Relaxed surfaces of NiPt3Al4 (R3)

Miller indices refer to the conventional cell with roughly a = 6.8 Å, c = 8.3 Å. A slab's termination, or an adsorbate's site, needn't be the most stable one. Unless it was free, the lattice is the bulk crystal's, which may come from another functional.

A (10-11) slab (8 Al, 2 Ni and 6 Pt atoms), relaxed in RPBE with the first 8 atoms held:
16
Lattice="4.8864 0 0 0.0008 4.8864 0 0 0 22.5056" pbc="T T F"
Al 3.124 0.734 5.986
Pt 0.707 1.623 6.007
Al 0.767 4.098 6.727
Pt 3.224 3.187 6.838
Ni 4.151 0.736 8.303
Al 1.679 1.661 8.319
Al 4.136 3.207 9.228
Pt 1.708 4.176 9.259
Al 3.245 0.749 10.766
Pt 0.753 1.701 10.771
Pt 3.221 3.167 11.68
Al 0.75 4.171 11.706
Ni 4.133 0.788 13.156
Al 1.667 1.674 13.34
Pt 1.693 4.151 14.042
Al 4.192 3.249 14.05

A (10-11) slab (8 Al, 2 Ni and 6 Pt atoms), relaxed in RPBE with the first 8 atoms held:
16
Lattice="4.8864 0 0 0.0008 4.8864 0 0 0 22.5056" pbc="T T F"
Al 4.171 3.255 5.917
Pt 1.663 4.147 5.941
Al 1.634 1.666 6.66
Ni 4.116 0.78 6.84
Pt 3.195 3.179 8.262
Al 0.738 4.149 8.288
Al 3.226 0.751 9.231
Pt 0.711 1.692 9.259
Al 4.114 3.205 10.78
Pt 1.668 4.195 10.771
Ni 4.131 0.724 11.621
Al 1.704 1.703 11.645
Pt 3.218 3.214 13.162
Al 0.754 4.125 13.271
Al 3.12 0.76 13.983
Pt 0.7 1.649 13.958

A (10-11) slab with C added as an adsorbate (16 Al, 1 C, 4 Ni and 12 Pt atoms), relaxed in RPBE with the first 16 atoms held:
33
Lattice="-4.8856 4.8864 0 -4.8872 -4.8864 0 0 0 22.5056" pbc="T T F"
Pt -4.18 -3.263 6.007
Al -6.649 0.734 5.986
Al -1.763 0.734 5.986
Pt -4.18 1.623 6.007
Al -4.12 -0.789 6.727
Al -4.119 4.098 6.727
Pt -6.549 -1.7 6.838
Pt -6.548 3.187 6.838
Ni -5.622 0.736 8.303
Ni -0.736 0.736 8.303
Al -8.093 1.661 8.319
Al -3.207 1.661 8.319
Al -5.638 -1.679 9.228
Al -5.637 3.207 9.228
Pt -8.066 -0.71 9.259
Pt -3.179 -0.71 9.259
Al -6.533 0.761 10.719
Pt -4.141 -3.226 10.799
Al -1.654 0.767 10.781
Pt -4.139 1.724 10.769
Pt -6.594 3.161 11.645
Pt -6.587 -1.681 11.696
Al -4.138 -0.745 11.671
Al -4.195 4.147 11.778
Ni -5.507 0.837 13.028
Ni -5.716 -4.045 13.196
Al -3.291 -3.185 13.388
Al -3.204 1.752 13.388
Pt -3.254 -0.706 14.023
Al -5.668 -1.475 14.132
Al -5.798 3.204 14.096
Pt -8.397 -0.797 14.241
C -6.756 0.365 14.258

A (10-11) slab with C added as an adsorbate (16 Al, 1 C, 4 Ni and 12 Pt atoms), relaxed in RPBE with the first 16 atoms held:
33
Lattice="-4.8856 4.8864 0 -4.8872 -4.8864 0 0 0 22.5056" pbc="T T F"
Pt -4.18 -3.263 6.007
Al -6.649 0.734 5.986
Al -1.763 0.734 5.986
Pt -4.18 1.623 6.007
Al -4.12 -0.789 6.727
Al -4.119 4.098 6.727
Pt -6.549 -1.7 6.838
Pt -6.548 3.187 6.838
Ni -5.622 0.736 8.303
Ni -0.736 0.736 8.303
Al -8.093 1.661 8.319
Al -3.207 1.661 8.319
Al -5.638 -1.679 9.228
Al -5.637 3.207 9.228
Pt -8.066 -0.71 9.259
Pt -3.179 -0.71 9.259
Al -6.535 0.742 10.733
Pt -4.146 -3.191 10.768
Al -1.658 0.769 10.783
Pt -4.135 1.695 10.757
Pt -6.522 -1.674 11.746
Al -9.053 -0.701 11.695
Al -4.135 -0.743 11.721
Pt -6.559 3.161 11.653
Ni -5.737 0.816 13.107
Ni -0.868 0.8 13.258
Al -3.456 1.591 13.286
Al -3.275 -3.22 13.381
C -6.677 -2.537 13.988
Pt -8.094 -0.76 13.997
Pt -3.032 -0.778 14.045
Al -5.559 3.219 14.057
Al -5.38 -1.187 14.428

A (10-11) slab (16 Al, 4 Ni and 12 Pt atoms), relaxed in RPBE with the first 16 atoms held:
32
Lattice="-4.8856 4.8864 0 -4.8872 -4.8864 0 0 0 22.5056" pbc="T T F"
Pt -4.18 -3.263 6.007
Al -6.649 0.734 5.986
Al -1.763 0.734 5.986
Pt -4.18 1.623 6.007
Al -4.12 -0.789 6.727
Al -4.119 4.098 6.727
Pt -6.549 -1.7 6.838
Pt -6.548 3.187 6.838
Ni -5.622 0.736 8.303
Ni -0.736 0.736 8.303
Al -8.093 1.661 8.319
Al -3.207 1.661 8.319
Al -5.638 -1.679 9.228
Al -5.637 3.207 9.228
Pt -8.066 -0.71 9.259
Pt -3.179 -0.71 9.259
Pt -4.134 -3.185 10.77
Al -6.527 0.749 10.766
Al -1.641 0.749 10.766
Pt -4.133 1.701 10.77
Pt -6.547 -1.721 11.682
Al -9.018 -0.72 11.704
Al -4.132 -0.719 11.704
Pt -6.546 3.165 11.682
Ni -5.63 -4.101 13.148
Ni -5.629 0.785 13.148
Al -8.099 1.672 13.334
Al -3.212 1.672 13.334
Pt -8.07 -0.738 14.036
Pt -3.184 -0.738 14.037
Al -5.574 -1.629 14.054
Al -5.573 3.258 14.054

A (10-11) slab with O added as an adsorbate (16 Al, 4 Ni, 1 O and 12 Pt atoms), relaxed in RPBE with the first 16 atoms held:
33
Lattice="-4.8856 4.8864 0 -4.8872 -4.8864 0 0 0 22.5056" pbc="T T F"
Pt -4.18 -3.263 6.007
Al -6.649 0.734 5.986
Al -1.763 0.734 5.986
Pt -4.18 1.623 6.007
Al -4.12 -0.789 6.727
Al -4.119 4.098 6.727
Pt -6.549 -1.7 6.838
Pt -6.548 3.187 6.838
Ni -5.622 0.736 8.303
Ni -0.736 0.736 8.303
Al -8.093 1.661 8.319
Al -3.207 1.661 8.319
Al -5.638 -1.679 9.228
Al -5.637 3.207 9.228
Pt -8.066 -0.71 9.259
Pt -3.179 -0.71 9.259
Pt -4.153 -3.182 10.745
Al -6.519 0.751 10.75
Al -1.647 0.754 10.766
Pt -4.122 1.706 10.802
Pt -6.556 -1.734 11.711
Al -9.031 -0.708 11.709
Al -4.115 -0.718 11.694
Pt -6.537 3.162 11.674
Ni -5.606 0.676 13.1
Ni -5.676 -4.037 13.187
Al -3.28 -3.14 13.253
Al -3.228 1.696 13.444
Pt -3.157 -0.783 14.033
Pt -7.975 -0.54 13.989
Al -5.564 -1.641 14.094
Al -5.576 3.466 14.112
O -4.71 1.958 14.501

A (10-11) slab with O added as an adsorbate (16 Al, 4 Ni, 1 O and 12 Pt atoms), relaxed in RPBE with the first 16 atoms held:
33
Lattice="-4.8856 4.8864 0 -4.8872 -4.8864 0 0 0 22.5056" pbc="T T F"
Pt -4.18 -3.263 6.007
Al -6.649 0.734 5.986
Al -1.763 0.734 5.986
Pt -4.18 1.623 6.007
Al -4.12 -0.789 6.727
Al -4.119 4.098 6.727
Pt -6.549 -1.7 6.838
Pt -6.548 3.187 6.838
Ni -5.622 0.736 8.303
Ni -0.736 0.736 8.303
Al -8.093 1.661 8.319
Al -3.207 1.661 8.319
Al -5.638 -1.679 9.228
Al -5.637 3.207 9.228
Pt -8.066 -0.71 9.259
Pt -3.179 -0.71 9.259
Pt -4.159 1.701 10.722
Pt -4.147 -3.167 10.754
Al -1.647 0.732 10.798
Al -6.562 0.763 10.781
Pt -6.58 -1.734 11.656
Al -4.144 -0.737 11.708
Al -4.175 4.17 11.68
Pt -6.594 3.152 11.751
Ni -5.598 0.749 13.063
Ni -5.56 -4.047 13.171
Al -3.254 1.717 13.261
Al -7.982 1.739 13.725
Al -5.683 -1.634 14.039
Pt -8.145 -0.739 13.999
Pt -3.415 -0.563 14.093
Al -5.612 3.299 14.15
O -7.002 2.591 15.032
